Relaxed surfaces of ZnAlGaNi3 (Amm2)

Miller indices refer to the conventional cell with roughly a = 2.9 Å, b = 4.0 Å, c = 12.2 Å. A slab's termination, or an adsorbate's site, needn't be the most stable one. Unless it was free, the lattice is the bulk crystal's, which may come from another functional.

A (001) slab (2 Al, 2 Ga, 6 Ni and 2 Zn atoms), relaxed in r2SCAN with the first 6 atoms held:
12
Lattice="2.8743 0 0 0 4.0434 0 0 0 24.113" pbc="T T F"
Ga 0 0 5.65
Ni 1.437 2.022 5.862
Ni 1.437 0 7.767
Al 0 2.022 7.798
Zn 0 0 9.775
Ni 1.437 2.022 9.809
Ga 0 2.022 11.804
Ni 1.437 0 11.861
Ni 1.437 2.022 13.799
Al 0 0 13.855
Ni 1.437 0 15.734
Zn 0 2.022 15.943

A (001) slab with H added as an adsorbate (8 Al, 8 Ga, 1 H, 24 Ni and 8 Zn atoms), relaxed in r2SCAN with the first 24 atoms held:
49
Lattice="5.7485 4.0434 0 -5.7485 4.0434 0 0 0 24.113" pbc="T T F"
Ga 0 0 5.65
Ga -2.874 4.043 5.65
Ga 0 4.043 5.65
Ga 2.874 4.043 5.65
Ni -1.437 2.022 5.862
Ni 1.437 2.022 5.862
Ni -1.437 6.065 5.862
Ni 1.437 6.065 5.862
Al -2.874 2.022 7.798
Al 0 2.022 7.798
Al 2.874 2.022 7.798
Ni -4.311 4.043 7.767
Ni -1.437 4.043 7.767
Ni 1.437 4.043 7.767
Ni 4.311 4.043 7.767
Al 0 6.065 7.798
Zn 0 0 9.775
Ni -1.437 2.022 9.809
Ni 1.437 2.022 9.809
Zn -2.874 4.043 9.775
Zn 0 4.043 9.775
Zn 2.874 4.043 9.775
Ni -1.437 6.065 9.809
Ni 1.437 6.065 9.809
Ga -2.874 2.022 11.812
Ga 0 2.02 11.794
Ga 2.874 2.022 11.812
Ni -4.299 4.043 11.843
Ni 4.299 4.043 11.843
Ga 0 6.066 11.794
Ni -1.435 4.043 11.883
Ni 1.435 4.043 11.883
Al 0 0 13.801
Ni -1.423 2.021 13.799
Ni 1.423 2.021 13.799
Ni -1.423 6.065 13.799
Ni 1.423 6.065 13.799
Al -2.891 4.043 13.87
Al 0 4.043 13.874
Al 2.891 4.043 13.87
Ni -1.462 4.043 15.74
Ni 1.462 4.043 15.74
Ni -4.398 4.043 15.759
Ni 4.398 4.043 15.759
Zn -2.874 2.022 15.919
Zn 2.874 2.022 15.919
Zn 0 2.069 15.947
Zn 0 6.018 15.947
H 0 0 16.729

A (001) slab with H added as an adsorbate (8 Al, 8 Ga, 1 H, 24 Ni and 8 Zn atoms), relaxed in r2SCAN with the first 24 atoms held:
49
Lattice="5.7485 4.0434 0 -5.7485 4.0434 0 0 0 24.113" pbc="T T F"
Ga 0 0 5.65
Ga -2.874 4.043 5.65
Ga 0 4.043 5.65
Ga 2.874 4.043 5.65
Ni -1.437 2.022 5.862
Ni 1.437 2.022 5.862
Ni -1.437 6.065 5.862
Ni 1.437 6.065 5.862
Al -2.874 2.022 7.798
Al 0 2.022 7.798
Al 2.874 2.022 7.798
Ni -4.311 4.043 7.767
Ni -1.437 4.043 7.767
Ni 1.437 4.043 7.767
Ni 4.311 4.043 7.767
Al 0 6.065 7.798
Zn 0 0 9.775
Ni -1.437 2.022 9.809
Ni 1.437 2.022 9.809
Zn -2.874 4.043 9.775
Zn 0 4.043 9.775
Zn 2.874 4.043 9.775
Ni -1.437 6.065 9.809
Ni 1.437 6.065 9.809
Ga -2.877 2.052 11.796
Ga 0.006 2.052 11.795
Ga 2.871 2.056 11.816
Ga 0.005 6.099 11.814
Ni -4.311 4.074 11.863
Ni -1.435 4.096 11.862
Ni 1.441 4.074 11.867
Ni 4.312 4.073 11.853
Ni 1.421 2.041 13.821
Ni -1.434 2.059 13.758
Al -2.862 4.076 13.841
Al -0.007 4.075 13.843
Ni -1.432 6.132 13.834
Ni 1.456 6.085 13.817
Al 0.007 0.032 13.857
Al 2.875 4.075 13.863
Ni -4.257 4.004 15.721
Ni -1.435 4.042 15.721
Ni 1.392 4.004 15.724
Ni 4.325 3.992 15.77
Zn -0.006 1.979 15.948
Zn -2.882 6.045 15.943
Zn 0.018 6.041 15.943
Zn 2.889 6.02 15.94
H 4.368 5.014 16.933

A (001) slab with CH3 added as an adsorbate (8 Al, 1 C, 8 Ga, 3 H, 24 Ni and 8 Zn atoms), relaxed in r2SCAN with the first 24 atoms held:
52
Lattice="5.7485 4.0434 0 -5.7485 4.0434 0 0 0 24.113" pbc="T T F"
Ga 0 0 5.65
Ga -2.874 4.043 5.65
Ga 0 4.043 5.65
Ga 2.874 4.043 5.65
Ni -1.437 2.022 5.862
Ni 1.437 2.022 5.862
Ni -1.437 6.065 5.862
Ni 1.437 6.065 5.862
Al -2.874 2.022 7.798
Al 0 2.022 7.798
Al 2.874 2.022 7.798
Ni -4.311 4.043 7.767
Ni -1.437 4.043 7.767
Ni 1.437 4.043 7.767
Ni 4.311 4.043 7.767
Al 0 6.065 7.798
Zn 0 0 9.775
Ni -1.437 2.022 9.809
Ni 1.437 2.022 9.809
Zn -2.874 4.043 9.775
Zn 0 4.043 9.775
Zn 2.874 4.043 9.775
Ni -1.437 6.065 9.809
Ni 1.437 6.065 9.809
Ga -2.87 2.022 11.806
Ga 0 2.024 11.792
Ga 2.87 2.022 11.806
Ga 0 6.06 11.794
Ni -4.311 4.039 11.855
Ni -1.447 4.05 11.887
Ni 1.447 4.05 11.887
Ni 4.311 4.039 11.855
Ni -1.43 2.022 13.787
Ni 1.43 2.022 13.787
Ni -1.43 6.051 13.793
Ni 1.43 6.051 13.793
Al 0 8.08 13.838
Al -2.921 4.033 13.885
Al 0 4.025 13.866
Al 2.921 4.033 13.885
Ni -1.484 3.99 15.723
Ni 1.484 3.99 15.723
Ni -4.432 3.967 15.834
Ni 4.432 3.967 15.834
Zn 0 2.038 15.892
Zn 0 5.912 15.879
Zn -2.87 6.014 15.896
Zn 2.87 6.014 15.896
C 0 0.392 17.495
H -4.866 3.884 17.868
H 4.866 3.884 17.868
H 0 1.35 18.03

A (001) slab with CH3 added as an adsorbate (8 Al, 1 C, 8 Ga, 3 H, 24 Ni and 8 Zn atoms), relaxed in r2SCAN with the first 24 atoms held:
52
Lattice="5.7485 4.0434 0 -5.7485 4.0434 0 0 0 24.113" pbc="T T F"
Ga 0 0 5.65
Ga -2.874 4.043 5.65
Ga 0 4.043 5.65
Ga 2.874 4.043 5.65
Ni -1.437 2.022 5.862
Ni 1.437 2.022 5.862
Ni -1.437 6.065 5.862
Ni 1.437 6.065 5.862
Al -2.874 2.022 7.798
Al 0 2.022 7.798
Al 2.874 2.022 7.798
Ni -4.311 4.043 7.767
Ni -1.437 4.043 7.767
Ni 1.437 4.043 7.767
Ni 4.311 4.043 7.767
Al 0 6.065 7.798
Zn 0 0 9.775
Ni -1.437 2.022 9.809
Ni 1.437 2.022 9.809
Zn -2.874 4.043 9.775
Zn 0 4.043 9.775
Zn 2.874 4.043 9.775
Ni -1.437 6.065 9.809
Ni 1.437 6.065 9.809
Ga -2.872 2.023 11.801
Ga -0.006 2.02 11.805
Ga -2.872 6.064 11.801
Ga -0.006 6.066 11.805
Ni -4.316 4.043 11.86
Ni -1.451 4.043 11.865
Ni 1.436 4.043 11.865
Ni 4.322 4.043 11.877
Ni -1.444 2.02 13.812
Ni 1.436 2.013 13.798
Al -0.004 4.043 13.837
Al 2.866 4.043 13.841
Ni -1.444 6.067 13.812
Ni 1.436 6.074 13.798
Al -5.733 4.043 13.892
Al -2.89 4.043 13.874
Ni -1.408 4.043 15.721
Ni 1.423 4.043 15.716
Ni 4.267 4.043 15.727
Zn -0.003 2.022 15.912
Zn 2.866 2.037 15.916
Ni -4.272 4.043 15.901
Zn 2.866 6.049 15.916
Zn -0.003 6.064 15.912
C -4.103 4.043 17.883
H -3.588 3.163 18.273
H -5.121 4.043 18.278
H -3.588 4.924 18.273
